Relaxed structures: Fd-3m TiW(111) [bcc (111)] on Fm-3m Li3Sb(111)

2 cells of TiW(111) on 2 of Li3Sb(111), with [10-1] along [1-10]; the film is strained by +2.9% and +2.9% in the plane and −3.0% along its normal. The learned potential PET-MAD placed the film on the substrate, for up to three pairs of terminations. DFT then relaxed up to 6 Å on each side of the interface, with the rest of the substrate held and the rest of the film rigid, and the same atoms of each slab alone.

The interface (36 Li, 12 Sb, 16 Ti and 16 W atoms), relaxed in r2SCAN+rVV10:
80
Lattice="-2.3072 3.9962 0 -6.9215 -3.9962 0 0 0 50.4" pbc="T T F"
Li -2.321 3.983 7.156
Li -6.777 1.41 7.58
Li -2.482 1.225 7.688
Sb -6.995 -1.378 8.308
Sb -4.563 2.688 8.567
Li -4.654 -0.031 9.192
Li -9.218 0.004 9.594
Li -2.402 1.273 10.395
Li -6.813 1.377 10.446
Li -6.933 -1.346 11.256
Li -4.592 2.674 11.356
Sb -4.614 0 12.262
Sb 0 0 12.262
Li -4.614 -2.664 13.204
Li -2.307 1.332 13.204
Li -6.921 -1.332 14.146
Li -2.307 -1.332 14.146
Li -4.614 0 15.088
Li 0 0 15.088
Sb -4.614 -2.664 16.03
Sb -2.307 1.332 16.03
Li -6.921 -1.332 16.972
Li -2.307 -1.332 16.972
Li -4.614 0 17.914
Li 0 0 17.914
Li -4.614 -2.664 18.856
Li -2.307 1.332 18.856
Sb -6.921 -1.332 19.798
Sb -2.307 -1.332 19.798
Li -4.614 0 20.74
Li 0 0 20.74
Li -4.614 -2.664 21.682
Li -2.307 1.332 21.682
Li -6.921 -1.332 22.623
Li -2.307 -1.332 22.623
Sb -4.623 -0.009 23.443
Sb -6.918 -3.99 23.608
Li -2.363 1.307 24.361
Li -6.87 1.351 24.489
Li -7.155 -1.531 25.636
Li -1.712 -0.979 25.743
Li -4.6 0.015 26.044
Sb -4.54 -2.609 27.367
Sb -2.346 1.319 27.355
Li -6.884 -3.965 28.045
Li -4.597 0.023 28.449
Li -6.913 -1.315 28.761
Li -2.273 -1.299 28.759
Ti -4.603 -2.644 30.149
Ti -2.293 1.352 30.141
W -6.898 -3.969 31.07
W -4.58 0.034 31.147
W -6.894 -1.302 31.789
W -2.253 -1.287 31.808
Ti -4.584 -2.633 32.726
Ti -2.272 1.366 32.722
Ti -6.873 -3.955 33.61
Ti -4.569 0.04 33.639
W -6.878 -1.293 34.493
W -2.253 -1.287 34.499
W -4.544 -2.61 35.394
W -2.237 1.386 35.394
Ti -6.851 -3.942 36.276
Ti -4.543 0.054 36.276
Ti -6.851 -1.277 37.17
Ti -2.237 -1.277 37.17
W -4.543 -2.61 38.055
W -2.236 1.386 38.055
W -6.851 -3.942 38.945
W -4.544 0.054 38.945
Ti -6.85 -1.279 39.804
Ti -2.236 -1.279 39.804
Ti -4.546 -2.61 40.726
Ti -2.239 1.386 40.726
W -6.851 -3.946 41.661
W -4.544 0.05 41.661
W -6.848 -1.285 42.326
W -2.233 -1.285 42.326
Ti -4.548 -2.614 43.284
Ti -2.241 1.382 43.284

The strained slab of Fd-3m TiW(111) [bcc (111)] alone (16 Ti and 16 W atoms), relaxed in r2SCAN+rVV10:
32
Lattice="-2.3072 3.9962 0 -6.9215 -3.9962 0 0 0 26.88" pbc="T T F"
Ti -4.639 -2.654 6.938
Ti -2.331 1.331 6.939
W -4.626 0.012 7.874
W -0.01 0.011 7.875
W -6.925 -1.316 8.536
W -2.31 -1.316 8.535
Ti -4.623 -2.65 9.426
Ti -2.314 1.345 9.426
Ti -6.919 -3.977 10.355
Ti -4.612 0.02 10.356
W -6.919 -1.313 11.227
W -2.305 -1.313 11.226
W -4.59 -2.631 12.111
W -2.282 1.365 12.111
Ti -6.896 -3.964 12.994
Ti -4.589 0.032 12.994
Ti -6.897 -1.298 13.887
Ti -2.282 -1.298 13.887
W -4.589 -2.632 14.773
W -2.281 1.364 14.773
W -6.896 -3.964 15.662
W -4.589 0.032 15.662
Ti -6.896 -1.3 16.521
Ti -2.281 -1.3 16.521
Ti -4.591 -2.632 17.444
Ti -2.284 1.364 17.444
W -6.896 -3.968 18.379
W -4.589 0.028 18.379
W -6.893 -1.306 19.043
W -2.279 -1.306 19.043
Ti -4.594 -2.636 20.002
Ti -2.286 1.36 20.002

The interface (36 Li, 12 Sb, 16 Ti and 16 W atoms), relaxed in r2SCAN+rVV10:
80
Lattice="-2.3072 3.9962 0 -6.9215 -3.9962 0 0 0 50.4" pbc="T T F"
Li -2.321 3.983 7.208
Li -6.777 1.41 7.632
Li -2.482 1.225 7.74
Sb -6.995 -1.378 8.36
Sb -4.563 2.688 8.619
Li -4.654 -0.031 9.244
Li -9.218 0.004 9.646
Li -2.402 1.273 10.447
Li -6.813 1.377 10.498
Li -6.933 -1.346 11.309
Li -4.592 2.674 11.408
Sb -4.614 0 12.315
Sb 0 0 12.315
Li -4.614 -2.664 13.257
Li -2.307 1.332 13.257
Li -6.921 -1.332 14.199
Li -2.307 -1.332 14.199
Li -4.614 0 15.141
Li 0 0 15.141
Sb -4.614 -2.664 16.083
Sb -2.307 1.332 16.083
Li -6.921 -1.332 17.024
Li -2.307 -1.332 17.024
Li -4.614 0 17.966
Li 0 0 17.966
Li -4.614 -2.664 18.908
Li -2.307 1.332 18.908
Sb -6.921 -1.332 19.85
Sb -2.307 -1.332 19.85
Li -4.614 0 20.792
Li 0 0 20.792
Li -4.614 -2.664 21.734
Li -2.307 1.332 21.734
Li -6.921 -1.332 22.676
Li -2.307 -1.332 22.676
Sb -4.628 0 23.498
Sb -6.917 -3.992 23.669
Li -2.36 1.305 24.405
Li -4.578 -2.624 24.54
Li -7.217 -1.43 25.692
Li -1.697 -0.97 25.816
Li -4.594 0.023 26.086
Sb -4.533 -2.604 27.449
Sb -2.329 1.334 27.446
Li -6.874 -3.953 28.11
Li -4.583 0.032 28.455
Li -6.899 -1.304 28.794
Li -2.266 -1.294 28.793
W -4.579 -2.628 30.256
W -2.288 1.36 30.257
W -6.909 -3.973 30.975
W -4.603 0.023 31.034
Ti -6.92 -1.315 31.704
Ti -2.285 -1.302 31.713
Ti -4.603 -2.64 32.809
Ti -2.291 1.359 32.809
W -6.904 -3.969 33.603
W -4.596 0.028 33.624
W -6.904 -1.304 34.453
W -2.282 -1.299 34.457
Ti -4.585 -2.629 35.37
Ti -2.277 1.367 35.37
Ti -6.892 -3.96 36.264
Ti -4.585 0.036 36.264
W -6.892 -1.297 37.149
W -2.277 -1.297 37.149
W -4.585 -2.629 38.038
W -2.278 1.367 38.038
Ti -6.892 -3.961 38.92
Ti -4.585 0.035 38.92
Ti -6.892 -1.297 39.789
Ti -2.278 -1.297 39.789
W -4.588 -2.631 40.719
W -2.28 1.365 40.719
W -6.899 -3.969 41.65
W -4.592 0.028 41.65
Ti -6.895 -1.307 42.356
Ti -2.281 -1.307 42.356
Ti -4.589 -2.638 43.228
Ti -2.282 1.359 43.228

The strained slab of Fd-3m TiW(111) [bcc (111)] alone (16 Ti and 16 W atoms), relaxed in r2SCAN+rVV10:
32
Lattice="-2.3072 3.9962 0 -6.9215 -3.9962 0 0 0 25.92" pbc="T T F"
W -4.598 -2.634 6.547
W -2.291 1.362 6.547
W -6.917 -3.973 7.24
W -4.61 0.023 7.24
Ti -6.918 -1.31 7.885
Ti -2.304 -1.31 7.885
Ti -4.613 -2.643 8.936
Ti -2.306 1.353 8.936
W -6.92 -3.974 9.816
W -4.613 0.022 9.816
W -6.912 -1.305 10.648
W -2.298 -1.305 10.648
Ti -4.605 -2.637 11.547
Ti -2.298 1.359 11.547
Ti -6.913 -3.968 12.44
Ti -4.606 0.028 12.44
W -6.912 -1.305 13.326
W -2.298 -1.305 13.326
W -4.606 -2.637 14.214
W -2.299 1.359 14.214
Ti -6.912 -3.969 15.097
Ti -4.605 0.027 15.097
Ti -6.913 -1.305 15.966
Ti -2.298 -1.305 15.966
W -4.608 -2.639 16.895
W -2.301 1.357 16.895
W -6.92 -3.977 17.826
W -4.612 0.02 17.826
Ti -6.916 -1.315 18.533
Ti -2.301 -1.315 18.533
Ti -4.609 -2.646 19.405
Ti -2.302 1.351 19.405

The interface (36 Li, 12 Sb, 16 Ti and 16 W atoms), relaxed in r2SCAN+rVV10:
80
Lattice="-2.3072 3.9962 0 -6.9215 -3.9962 0 0 0 50.4" pbc="T T F"
Li -2.321 3.983 7.24
Li -6.777 1.41 7.664
Li -2.482 1.225 7.772
Sb -6.995 -1.378 8.392
Sb -4.563 2.688 8.651
Li -4.654 -0.031 9.276
Li -9.218 0.004 9.678
Li -2.402 1.273 10.479
Li -6.813 1.377 10.53
Li -6.933 -1.346 11.34
Li -4.592 2.674 11.44
Sb -4.614 0 12.347
Sb 0 0 12.347
Li -4.614 -2.664 13.289
Li -2.307 1.332 13.289
Li -6.921 -1.332 14.23
Li -2.307 -1.332 14.23
Li -4.614 0 15.172
Li 0 0 15.172
Sb -4.614 -2.664 16.114
Sb -2.307 1.332 16.114
Li -6.921 -1.332 17.056
Li -2.307 -1.332 17.056
Li -4.614 0 17.998
Li 0 0 17.998
Li -4.614 -2.664 18.94
Li -2.307 1.332 18.94
Sb -6.921 -1.332 19.882
Sb -2.307 -1.332 19.882
Li -4.614 0 20.824
Li 0 0 20.824
Li -4.614 -2.664 21.766
Li -2.307 1.332 21.766
Li -6.921 -1.332 22.708
Li -2.307 -1.332 22.708
Sb -4.619 -0.002 23.528
Sb -6.916 -3.992 23.702
Li -2.353 1.308 24.462
Li -4.566 -2.635 24.575
Li -7.165 -1.472 25.691
Li -1.829 -1.053 25.785
Li -4.599 0.011 26.125
Sb -4.48 -2.584 27.436
Sb -2.327 1.324 27.429
Li -6.831 -3.941 27.885
Li -4.571 0.028 28.528
Li -2.203 -1.268 28.809
Li -6.9 -1.317 28.885
Ti -4.457 -2.571 30.225
Ti -2.344 1.314 30.234
Ti -6.826 -3.939 31.152
Ti -4.591 0.015 31.347
W -6.904 -1.321 31.932
W -2.211 -1.275 31.881
W -4.582 -2.643 32.805
W -2.22 1.385 32.803
Ti -6.877 -3.968 33.756
Ti -4.539 0.046 33.792
Ti -6.857 -1.293 34.589
Ti -2.242 -1.292 34.567
W -4.546 -2.622 35.485
W -2.239 1.374 35.485
W -6.854 -3.954 36.373
W -4.547 0.043 36.373
Ti -6.853 -1.29 37.256
Ti -2.239 -1.29 37.256
Ti -4.547 -2.62 38.149
Ti -2.24 1.376 38.149
W -6.852 -3.954 39.036
W -4.545 0.042 39.036
W -6.853 -1.289 39.914
W -2.238 -1.289 39.914
Ti -4.546 -2.622 40.777
Ti -2.239 1.375 40.777
Ti -6.852 -3.955 41.844
Ti -4.545 0.041 41.844
W -6.849 -1.292 42.492
W -4.542 2.704 42.492
W -4.543 -2.62 43.183
W -2.236 1.376 43.183

The strained slab of Fd-3m TiW(111) [bcc (111)] alone (16 Ti and 16 W atoms), relaxed in r2SCAN+rVV10:
32
Lattice="-2.3072 3.9962 0 -6.9215 -3.9962 0 0 0 25.92" pbc="T T F"
Ti -4.542 -2.618 6.532
Ti -2.235 1.379 6.532
Ti -6.854 -3.952 7.462
Ti -4.547 0.044 7.462
W -6.861 -1.292 8.145
W -2.246 -1.292 8.145
W -4.556 -2.625 9.026
W -2.249 1.371 9.026
Ti -6.87 -3.96 9.998
Ti -4.563 0.036 9.998
Ti -6.867 -1.295 10.805
Ti -2.253 -1.295 10.805
W -4.554 -2.623 11.709
W -2.247 1.373 11.709
W -6.862 -3.955 12.597
W -4.555 0.041 12.597
Ti -6.861 -1.291 13.479
Ti -2.247 -1.291 13.479
Ti -4.555 -2.622 14.373
Ti -2.247 1.374 14.373
W -6.86 -3.955 15.26
W -4.553 0.041 15.26
W -6.861 -1.291 16.138
W -2.246 -1.291 16.138
Ti -4.554 -2.623 17
Ti -2.247 1.373 17
Ti -6.86 -3.957 18.068
Ti -4.553 0.039 18.068
W -6.857 -1.293 18.715
W -2.243 -1.293 18.715
W -4.551 -2.622 19.407
W -2.244 1.375 19.407
